Relaxed surfaces of Si9N11 (P6/m)

Miller indices refer to the conventional cell with roughly a = 19.6 Å, c = 2.9 Å. A slab's termination, or an adsorbate's site, needn't be the most stable one. Unless it was free, the lattice is the bulk crystal's, which may come from another functional.

A (20-21) slab (176 N and 144 Si atoms), relaxed in r2SCAN with the first 154 atoms held:
320
Lattice="19.6894 0 0 9.8447 18.0154 0 0 0 27.4324" pbc="T T F"
Si 18.443 10.366 11.141
N 10.6 15.035 11.085
N 15.163 1.096 11.231
N 11.349 5.56 11.244
Si 21.429 10.142 11.218
N 7.613 0.785 11.337
N 8.357 10.01 11.263
N 3.637 5.158 11.381
N 16.881 9.6 11.402
N 19.689 14.043 11.423
N 22.422 14.194 11.372
N 19.861 9.364 11.483
N 14.914 13.768 11.517
Si 13.205 13.402 11.642
Si 25.706 13.658 11.555
Si 21.108 13.123 11.737
Si 18.138 13.34 11.663
Si 21.96 17.654 11.728
N 15.297 3.92 11.804
N 4.805 8.509 11.775
N 12.25 8.505 11.776
Si 14.296 17.423 11.806
Si 25.05 17.477 11.788
N 7.709 3.673 11.888
Si 17.378 17.137 11.904
Si 13.855 7.904 11.981
N 7.205 12.44 11.97
N 23.456 16.757 12.034
Si 6.287 7.612 12.081
Si 19.722 7.697 12.051
N 15.752 16.476 12.129
N 12.821 16.572 12.097
N 20.608 16.639 12.074
N 18.461 11.727 12.213
Si 14.73 2.377 12.33
Si 12.5 2.601 12.253
N 21.239 6.914 12.318
Si 7.189 2.09 12.428
Si 4.96 2.313 12.351
N 27.985 15.792 12.363
N 11.073 10.979 12.468
N 6.079 5.949 12.648
N 8.927 6.067 12.607
N 16.713 6.134 12.584
N 13.782 6.23 12.552
Si 9.812 15.008 12.63
Si 23.247 15.094 12.601
N 22.329 10.266 12.711
Si 15.68 14.802 12.7
N 11.981 1.018 12.793
Si 12.156 5.569 12.777
N 4.392 0.771 12.877
Si 4.484 5.229 12.893
Si 15.238 5.283 12.875
Si 8.426 9.583 12.944
N 17.284 14.201 12.905
N 24.729 14.197 12.906
Si 7.574 5.052 12.953
Si 16.329 9.304 13.039
Si 11.396 9.366 13.018
Si 23.518 9.048 13.126
N 14.62 8.938 13.164
N 9.673 13.342 13.198
N 12.076 3.906 13.344
N 7.112 8.512 13.309
N 9.845 8.663 13.258
N 12.653 13.106 13.279
N 25.897 17.548 13.3
N 21.177 12.696 13.418
N 18.185 17.146 13.437
N 4.526 3.594 13.45
Si 11.091 12.34 13.54
Si 8.105 12.564 13.463
N 18.934 7.671 13.596
Si 19.822 16.604 13.622
Si 22.198 7.333 13.711
Si 17.239 7.365 13.7
Si 12.295 16.279 13.732
Si 27.025 16.311 13.721
Si 9.712 7.04 13.811
N 10.6 15.973 13.837
Si 18.443 11.304 13.893
N 15.163 2.034 13.982
N 11.349 6.499 13.996
N 8.357 10.948 14.014
Si 21.429 11.08 13.969
N 7.613 1.723 14.088
N 3.637 6.096 14.133
N 22.422 15.132 14.123
N 19.861 10.302 14.234
N 16.881 10.538 14.154
N 19.689 14.981 14.175
Si 25.706 14.596 14.306
N 14.914 14.706 14.269
Si 13.205 14.34 14.393
Si 18.138 14.278 14.414
Si 15.205 0.4 14.54
Si 12.115 0.576 14.479
N 12.25 9.443 14.527
N 24.495 9.447 14.526
Si 21.108 14.061 14.489
Si 4.452 0.346 14.558
N 7.709 4.611 14.639
N 15.297 4.858 14.555
Si 7.533 0.06 14.655
Si 13.855 8.842 14.732
N 26.894 13.378 14.721
Si 6.287 8.55 14.832
Si 19.722 8.636 14.803
N 12.821 17.51 14.848
N 20.608 17.577 14.825
N 23.456 17.695 14.785
N 15.752 17.414 14.881
Si 12.5 3.539 15.005
N 18.461 12.665 14.964
Si 4.96 3.251 15.103
Si 14.73 3.315 15.081
N 21.239 7.852 15.07
N 27.985 16.73 15.114
Si 7.189 3.028 15.179
N 11.073 11.917 15.219
N 16.713 7.072 15.336
N 13.782 7.168 15.303
N 6.079 6.887 15.399
N 8.927 7.005 15.359
Si 9.812 15.947 15.381
Si 23.247 16.032 15.352
N 11.981 1.956 15.545
Si 12.156 6.507 15.528
N 22.329 11.204 15.463
Si 15.68 15.74 15.452
N 4.392 1.709 15.629
Si 4.484 6.167 15.644
Si 15.238 6.221 15.626
Si 7.574 5.99 15.705
Si 8.426 10.521 15.695
N 17.284 15.139 15.657
N 24.729 15.135 15.658
Si 16.329 10.242 15.791
Si 11.396 10.304 15.77
N 14.62 9.877 15.915
Si 23.518 9.987 15.878
N 9.673 14.28 15.949
N 9.845 9.601 16.009
N 12.653 14.044 16.03
N 16.052 0.47 16.051
N 12.076 4.844 16.096
N 7.112 9.45 16.061
N 8.34 0.068 16.188
N 4.526 4.532 16.202
Si 8.105 13.502 16.215
N 21.177 13.634 16.17
N 18.934 8.609 16.347
Si 11.091 13.278 16.291
N 8.332 13.814 6.941
Si 9.685 13.11 7.427
N 9.717 11.384 7.513
N 12.564 11.374 7.727
Si 12.243 14.839 7.855
N 18.17 15.283 7.948
N 25.92 15.633 7.866
Si 27.271 14.812 8.038
Si 11.173 10.707 8.195
Si 8.29 10.667 8.255
Si 19.607 14.73 8.336
N 19.685 13.014 8.426
N 10.782 13.994 8.415
N 8.373 9.095 8.501
N 14.781 0.1 8.58
N 22.413 13.209 8.595
N 17.01 17.836 8.673
Si 25.308 12.195 8.774
N 14.868 12.753 8.825
N 12.33 7.589 9.037
Si 13.438 12.039 8.967
Si 17.346 16.26 9.046
Si 25.069 16.561 8.956
N 15.21 2.938 9.101
N 4.683 7.402 9.149
Si 18.273 12.296 9.14
Si 21.148 12.368 9.101
Si 12.105 1.691 9.2
N 7.56 2.641 9.209
N 7.302 11.687 9.205
N 23.502 15.667 9.228
Si 4.511 1.471 9.286
N 15.744 15.429 9.283
N 12.86 15.652 9.318
N 20.641 15.699 9.33
Si 14.403 16.393 9.34
Si 22.114 16.552 9.325
Si 15.127 1.389 9.507
Si 13.707 6.916 9.536
N 18.543 10.767 9.494
Si 7.514 1.091 9.621
Si 6.047 6.652 9.599
N 8.329 14.821 9.608
N 6.072 4.949 9.721
N 13.736 5.206 9.661
N 11.046 10.039 9.73
N 8.919 5.125 9.833
N 16.538 5.428 9.815
Si 23.271 13.992 9.801
Si 16.201 8.841 9.94
Si 15.647 13.743 9.895
Si 9.84 14.058 9.924
N 12.059 0.075 10.04
Si 15.356 4.294 10.034
Si 7.749 4.014 10.11
Si 8.441 8.614 10.119
N 22.376 9.381 10.061
N 17.306 13.287 10.138
N 14.308 17.9 10.122
Si 12.26 4.587 10.213
Si 11.418 8.364 10.202
Si 23.697 8.477 10.214
N 24.781 13.167 10.15
Si 4.668 4.299 10.366
N 9.697 12.384 10.413
N 12.091 2.917 10.539
N 9.855 7.708 10.462
N 14.747 7.902 10.495
N 12.631 12.188 10.503
N 4.524 2.638 10.649
N 7.121 7.549 10.565
N 25.887 16.609 10.56
N 21.105 11.771 10.685
N 18.159 16.212 10.671
Si 11.099 11.391 10.817
Si 8.115 11.637 10.762
N 18.888 6.792 10.932
Si 19.763 15.691 10.908
Si 21.64 5.866 10.959
Si 9.647 6.056 10.967
Si 17.447 6.075 10.992
Si 12.282 15.343 10.987
Si 27.009 15.386 10.951
Si 17.252 8.301 16.445
Si 12.087 17.569 16.441
Si 9.771 7.953 16.524
Si 22.215 8.258 16.481
N 10.646 16.852 16.501
Si 19.887 17.588 16.465
Si 27.584 17.778 16.473
Si 18.435 12.253 16.615
N 8.429 11.873 16.747
Si 21.419 12.007 16.67
N 15.165 2.991 16.783
N 11.375 7.432 16.762
N 7.598 2.712 16.894
N 23.336 7.035 16.873
N 16.904 11.456 16.93
N 14.788 15.742 16.938
N 22.413 16.095 16.867
N 19.837 11.261 17.019
N 19.679 15.936 16.971
Si 15.022 1.33 17.066
Si 7.429 1.041 17.219
Si 25.526 15.167 17.218
Si 18.116 15.28 17.231
Si 11.94 1.615 17.322
N 15.226 5.744 17.311
N 12.228 10.357 17.295
N 24.443 10.477 17.282
Si 21.093 15.03 17.313
Si 4.334 1.334 17.398
N 7.63 5.553 17.393
N 26.847 14.263 17.372
Si 19.694 9.586 17.509
Si 13.888 9.901 17.537
Si 13.333 14.803 17.492
N 3.152 0.201 17.617
N 10.771 0.504 17.6
Si 6.263 9.652 17.631
N 13.617 0.68 17.712
N 18.489 13.605 17.702
N 5.954 0.422 17.771
Si 12.176 4.538 17.811
N 21.205 8.823 17.825
Si 23.487 16.992 17.833
Si 4.562 4.24 17.926
N 10.991 12.877 17.939
Si 15.827 16.728 17.896
Si 15.178 4.158 18.147
Si 7.421 7.092 18.108
Si 15.131 7.251 18.093
N 8.893 7.946 18.102
N 16.674 7.992 18.114
N 13.79 8.215 18.149
N 12.13 2.988 18.223
Si 7.585 3.938 18.233
N 6.032 7.977 18.204
N 22.232 11.957 18.228
N 4.48 2.69 18.331
Si 8.386 11.276 18.331
Si 11.261 11.348 18.293
N 24.851 16.242 18.283
Si 12.189 7.384 18.386
N 17.204 16.055 18.395
Si 4.466 7.083 18.477
Si 16.096 11.605 18.466
N 14.666 10.891 18.607
Si 23.916 11.449 18.658
N 12.525 5.808 18.759
N 7.121 10.435 18.838
N 4.909 5.528 18.853
N 21.161 14.549 18.932
N 18.753 9.65 19.018
N 9.849 10.63 19.006
Si 9.927 8.914 19.097
Si 18.361 12.937 19.238
Si 21.244 12.977 19.178
Si 21.953 8.832 19.394
N 11.364 8.361 19.485
N 23.303 8.011 19.566
Si 17.291 8.805 19.578
N 16.97 12.27 19.706
N 19.817 12.261 19.92
Si 19.849 10.534 20.005
N 21.203 9.83 20.491

A (11-21) slab (176 N and 144 Si atoms), relaxed in r2SCAN:
320
Lattice="19.9029 0 0 -9.3146 17.5887 0 0 0 25.9736" pbc="T T F"
N 2.94 11.388 6.907
N 5.485 16.19 6.873
N 0.2 11.267 7.144
N -1.272 13.633 7.102
Si 0.167 12.979 7.227
N 8.767 12.712 7.322
N 12.894 9.969 7.378
Si 1.736 10.556 7.548
N 4.199 13.746 7.495
Si 5.606 14.713 7.511
N 15.202 1.381 7.581
N 10.044 10.151 7.562
Si 10.132 11.908 7.56
Si 12.757 13.477 7.856
Si 5.884 17.41 7.914
Si 11.526 9.376 7.988
Si -1.134 10.544 7.989
Si 4.116 11.901 7.997
Si 2.85 14.598 8.004
N 3.014 7.341 8.12
N -0.957 8.963 8.102
N 5.614 11.259 8.089
N 1.372 13.835 8.133
Si 12.032 0.151 8.154
N -4.517 11.168 8.225
N -2.168 16.166 8.187
N 16.673 3.78 8.274
Si 4.015 6.103 8.316
N 12.529 6.115 8.415
Si 8.694 9.404 8.41
Si -1.88 14.554 8.381
N 8.705 7.811 8.535
Si 13.95 10.516 8.524
Si 15.487 2.674 8.578
N 13.873 3.63 8.575
N 11.367 12.633 8.55
Si 13.923 5.356 8.668
N 6.831 14.501 8.663
Si -3.402 7.147 8.786
Si 8.022 13.214 8.751
N -3.454 13.76 8.791
N 7.924 1.299 8.882
Si 2.833 4.203 8.882
N 2.892 16.084 8.862
N 3.669 2.854 9.047
N 1.879 9.768 9.047
N -0.622 4.854 9.125
N -1.893 11.471 9.2
Si -3.538 12.03 9.234
Si -4.713 14.761 9.185
Si -1.653 17.328 9.186
Si 12.494 2.979 9.309
Si -2.114 4.276 9.342
Si 6.665 11.525 9.323
N -6.29 14.123 9.284
N 5.332 6.051 9.442
Si 2.174 8.06 9.367
Si 4.189 0.137 9.549
N 12.315 1.29 9.518
N 15.136 6.226 9.532
N 11.555 8.599 9.483
N 8.622 4.099 9.626
N 7.916 10.31 9.602
N 6.05 16.95 9.593
Si 11.862 6.885 9.739
Si -0.832 8.387 9.679
N 3.412 12.083 9.677
Si 6.952 4.979 9.816
N 0.596 7.351 9.756
Si 0.738 13.719 9.827
Si 7.84 2.572 9.907
N -0.842 14.339 9.869
N 6.282 3.416 9.961
N 10.314 6.262 10.145
Si 8.9 7.266 10.124
N 0.666 12.022 10.113
N 9.163 13.544 10.084
Si 6.194 15.293 10.08
N 1.977 4.855 10.221
Si 0.395 5.648 10.154
N -2.418 7.698 10.157
N 13.382 10.571 10.173
Si 2.117 11.055 10.202
Si 10.639 12.649 10.165
N -4.598 16.129 10.156
N 15.638 2.157 10.296
Si 4.698 2.813 10.351
N 4.617 14.554 10.423
N 11.639 3.845 10.485
Si 10.003 4.639 10.54
N 10.468 10.933 10.536
Si 3.156 15.522 10.527
Si -0.862 11.331 10.603
Si 11.85 9.857 10.655
Si 15.163 0.6 10.803
N 4.789 1.147 10.85
N 7.631 6.262 10.757
N 3.251 8.041 10.796
Si 4.46 6.755 10.931
N -0.604 9.661 10.927
N -4.024 11.937 10.943
N 5.952 11.954 10.902
Si 4.446 12.809 10.85
N 1.793 14.543 10.921
N -1.389 16.866 10.859
N 17.266 4.275 11.017
Si 8.917 10.187 11.015
Si -6.635 13.699 10.997
Si 12.958 0.813 11.142
Si 14.481 6.159 11.148
N 12.901 6.859 11.184
Si -5.712 11.667 11.286
N 11.604 13.472 11.325
Si -1.408 15.177 11.265
Si 15.815 3.431 11.422
N 14.319 4.418 11.445
N 9.097 8.518 11.371
N 7.242 15.243 11.437
N 8.323 2.125 11.58
Si 3.121 5.04 11.555
Si 8.384 13.944 11.599
N -2.983 14.518 11.708
N 3.167 16.816 11.656
N 4.178 3.696 11.789
Si -2.729 7.318 11.836
N 2.343 10.477 11.813
Si -4.386 15.561 11.781
Si 12.733 3.779 11.926
N -0.118 5.536 11.858
Si 7.782 0.545 12.043
N -1.47 12.15 11.999
Si -1.802 5.314 12.131
Si -3.06 12.803 12.087
N -5.886 14.772 12.148
N 15.482 7.055 12.244
Si 2.558 8.795 12.185
Si 7.089 12.217 12.189
N 12.743 2.073 12.341
N 9.628 4.491 12.254
Si 7.032 6.147 12.348
N 5.538 7.036 12.282
N 12.016 9.312 12.266
N 15.788 0.119 12.371
Si 5.572 0.775 12.351
N 8.242 10.936 12.406
Si -0.41 9.116 12.547
N 3.816 12.783 12.466
Si 12.282 7.634 12.596
N 1.002 8.063 12.616
Si 1.243 14.4 12.583
Si 8.335 3.445 12.683
N 6.835 4.407 12.711
N -0.356 15.05 12.662
Si 6.6 16.044 12.845
N 9.498 14.194 12.921
N -4.22 16.814 12.929
N 16.082 2.89 13.044
Si 0.855 6.351 13.009
N 10.755 6.971 13.019
Si 9.342 7.956 12.987
N -1.958 8.404 13.006
N 13.82 11.301 12.967
Si 2.52 11.749 12.987
N 1.107 12.734 12.954
Si 11.007 13.353 12.965
Si 5.262 3.66 13.128
N 2.364 5.511 13.053
N 12.218 4.655 13.312
N 5.027 15.298 13.263
Si 3.527 16.26 13.29
Si 10.619 5.305 13.391
Si 12.272 10.588 13.427
N 10.86 11.642 13.358
Si -0.42 12.071 13.378
N 8.046 6.922 13.508
N 8.434 0.043 13.632
Si 15.604 1.341 13.623
N 5.389 1.997 13.603
N 3.62 8.768 13.568
Si 4.83 13.558 13.626
N -0.154 10.393 13.708
N -3.62 12.649 13.729
N 6.324 12.669 13.692
N 2.234 15.213 13.719
N -2.155 4.932 13.826
Si 4.773 7.487 13.785
Si 9.304 10.909 13.789
Si -6.239 14.391 13.842
Si 13.395 1.571 13.931
Si 14.922 6.902 13.887
N 13.332 7.555 13.974
Si -0.871 15.925 14.048
Si -5.312 12.386 14.138
N 11.98 14.168 14.115
Si 16.248 4.144 14.193
N 9.519 9.227 14.16
N 7.684 16.009 14.184
N 8.695 2.888 14.317
N 14.845 5.186 14.265
Si 3.478 5.761 14.375
Si 8.741 14.664 14.419
N 3.539 17.58 14.393
N 4.62 4.461 14.536
N -2.457 15.287 14.528
N 0.258 6.233 14.648
N 2.765 11.187 14.603
Si -3.953 16.273 14.552
Si 13.27 4.527 14.709
Si -2.329 8.037 14.688
Si 8.219 1.303 14.832
N -1.039 12.846 14.789
Si -2.619 13.546 14.826
Si -1.406 6.006 14.977
N -4.016 7.768 15.03
Si 2.945 9.517 14.959
N 12.466 10.043 15.047
Si 7.402 12.95 15.043
N -5.404 15.43 14.957
N 16.388 0.969 15.124
N 13.251 2.838 15.114
N 10.069 5.162 15.052
Si 7.416 6.895 15.123
N 5.91 7.75 15.072
Si 6.014 1.516 15.171
N 8.611 11.664 15.177
N 4.231 13.443 15.217
Si 0.012 9.848 15.319
Si 8.706 4.182 15.446
Si 12.724 8.373 15.37
N 1.394 8.772 15.438
Si 1.859 15.066 15.433
N 0.223 15.859 15.488
N 7.245 5.15 15.55
Si 7.164 16.892 15.622
N -3.776 17.547 15.678
N 16.46 3.576 15.817
Si 1.223 7.056 15.809
Si 9.745 8.649 15.772
N -1.52 9.134 15.801
N -5.622 12.007 15.816
Si 2.962 12.439 15.85
N 1.548 13.443 15.828
Si 11.467 14.057 15.82
N 9.885 14.85 15.753
Si 5.668 4.411 15.894
N 2.699 6.16 15.889
N 11.196 7.682 15.861
N 5.58 16.288 16.013
N 12.704 5.366 16.105
Si 11.124 5.985 16.146
Si 4.022 17.133 16.067
N 11.266 12.353 16.218
Si 0 12.819 16.234
Si 4.91 14.726 16.158
N 8.45 7.622 16.296
Si 12.694 11.318 16.294
N 3.24 15.605 16.347
Si 16.987 1.979 16.425
N 5.812 2.755 16.381
N 3.946 9.394 16.372
N -3.274 13.479 16.442
N 8.862 0.826 16.456
N 0.307 11.105 16.491
N 6.53 13.654 16.532
Si 9.688 11.644 16.607
Si -5.927 15.428 16.632
N -1.751 5.582 16.69
Si 15.4 7.675 16.74
Si 5.197 8.18 16.651
Si -0.632 16.726 16.665
Si 13.515 2.376 16.788
Si 16.575 4.944 16.789
N 13.755 8.233 16.774
N -7.419 14.851 16.849
N 9.983 9.937 16.926
N 8.193 16.851 16.926
N 13.252 0.817 17.092
N 8.97 3.621 17.112
Si 9.029 15.502 17.091
N 15.316 5.944 17.182
Si 3.84 6.491 17.222
Si -4.639 12.557 17.187
N 5.031 5.204 17.311
Si -2.061 14.349 17.306
N 0.495 7.072 17.423
Si -2.088 9.188 17.449
N 3.157 11.894 17.439
N -2.011 16.074 17.399
Si -3.625 17.031 17.396
Si 13.742 5.151 17.593
Si 3.168 10.3 17.564
N -0.667 13.589 17.559
N -3.524 8.537 17.749
Si 7.847 13.602 17.658
N -4.811 15.924 17.7
Si 9.145 1.965 17.82
N 14.03 3.538 17.786
N 10.49 5.869 17.841
N 6.248 8.445 17.885
N 12.819 10.741 17.872
N 8.848 12.363 17.854
Si 9.012 5.106 17.97
Si 7.746 7.804 17.977
Si 12.996 9.161 17.985
Si 0.336 10.329 17.985
Si 5.978 2.295 18.06
Si -0.895 6.227 18.118
N 5.975 0.735 18.393
Si 1.73 7.797 18.413
Si 10.126 9.149 18.426
N 1.818 9.554 18.412
Si 6.256 4.991 18.462
N 7.663 5.959 18.479
N -1.032 9.736 18.596
Si 11.695 6.725 18.746
N 3.095 6.993 18.652
N 11.662 8.438 18.83
N 13.134 6.071 18.872
N 6.377 3.515 19.101
N 8.922 8.317 19.067
